Relaxed structures: Ge/Si0.21875Ge0.78125 on Si0.5Ge0.5(001)

Each layer is strained to the substrate's lattice, and an alloy is one quasirandom cell.

A superlattice of the two layers (Ge84Si12), relaxed in r2SCAN:
96
Lattice="7.8362 0 0 0 7.8362 0 0 0 34.1121" pbc="T T T"
Ge 0.003 0.024 0.705
Ge 0.004 3.896 0.671
Ge 3.913 3.927 0.706
Ge 3.914 7.829 0.726
Ge 1.95 3.915 2.134
Ge 5.885 3.922 2.124
Ge 5.882 7.833 2.143
Ge 1.954 0.004 2.152
Ge 1.958 1.964 3.58
Ge 5.878 1.964 3.567
Ge 1.951 5.874 3.573
Ge 5.885 5.874 3.573
Ge 3.921 1.963 5.009
Ge 7.833 1.962 5.01
Ge 0 5.875 5.016
Ge 3.918 5.875 5.001
Ge 7.835 0.002 6.445
Ge 3.919 3.92 6.444
Ge 7.835 3.917 6.448
Ge 3.919 7.835 6.441
Ge 1.959 0 7.879
Ge 5.877 0 7.881
Ge 1.959 3.919 7.878
Ge 5.877 3.919 7.88
Ge 1.959 1.961 9.314
Ge 5.878 1.961 9.315
Ge 1.958 5.876 9.315
Ge 5.878 5.876 9.315
Ge 3.918 1.961 10.748
Ge 3.919 5.875 10.749
Ge 0 1.963 10.753
Ge -0.001 5.873 10.754
Ge -0.001 0 12.181
Ge 3.919 0.001 12.176
Ge -0.001 3.918 12.201
Ge 3.919 3.917 12.187
Ge 5.875 0.002 13.611
Ge 1.967 3.919 13.631
Ge 5.869 3.916 13.635
Ge 1.961 7.835 13.608
Ge 1.966 1.947 15.051
Ge 5.871 1.947 15.063
Ge 1.968 5.889 15.055
Ge 5.868 5.889 15.054
Ge 0.007 1.946 16.48
Ge 3.912 1.92 16.508
Ge 3.919 5.915 16.51
Ge 7.835 5.889 16.469
Si 3.914 0.001 17.941
Ge 0.003 3.923 17.884
Ge 3.915 3.915 17.896
Ge 0.005 7.829 17.933
Si 5.856 0.003 19.283
Ge 1.955 3.942 19.326
Ge 5.881 3.912 19.313
Si 1.981 7.814 19.305
Ge 1.935 1.927 20.705
Ge 5.902 1.918 20.715
Si 1.965 5.908 20.687
Ge 5.871 5.914 20.693
Si 0.006 1.941 22.112
Ge 3.913 1.945 22.118
Ge 0.031 5.895 22.089
Ge 3.887 5.891 22.107
Ge 0.033 0.024 23.53
Ge 0.004 3.895 23.493
Ge 3.913 3.916 23.526
Ge 3.887 0.003 23.564
Si 1.95 0.009 24.95
Ge 5.887 0.006 24.943
Ge 5.882 3.912 24.948
Ge 1.954 3.908 24.954
Ge 1.958 5.912 26.342
Ge 1.935 1.922 26.372
Ge 5.901 1.951 26.398
Ge 5.877 5.885 26.365
Si 0.01 1.944 27.783
Ge 3.908 1.92 27.807
Ge 0.005 5.891 27.777
Ge 3.912 5.916 27.801
Ge 0.004 0.024 29.211
Si 3.913 0.001 29.239
Ge 0.013 3.893 29.156
Ge 3.906 3.917 29.188
Si 5.86 0.008 30.572
Ge 1.95 3.936 30.621
Ge 5.887 3.908 30.584
Si 1.976 7.821 30.595
Ge 1.936 1.925 32.006
Ge 5.9 1.926 32.001
Si 1.956 5.911 31.971
Ge 5.879 5.908 31.967
Si 0 1.943 33.404
Ge 3.919 1.951 33.415
Ge 0.027 5.895 33.379
Ge 3.891 5.887 33.377
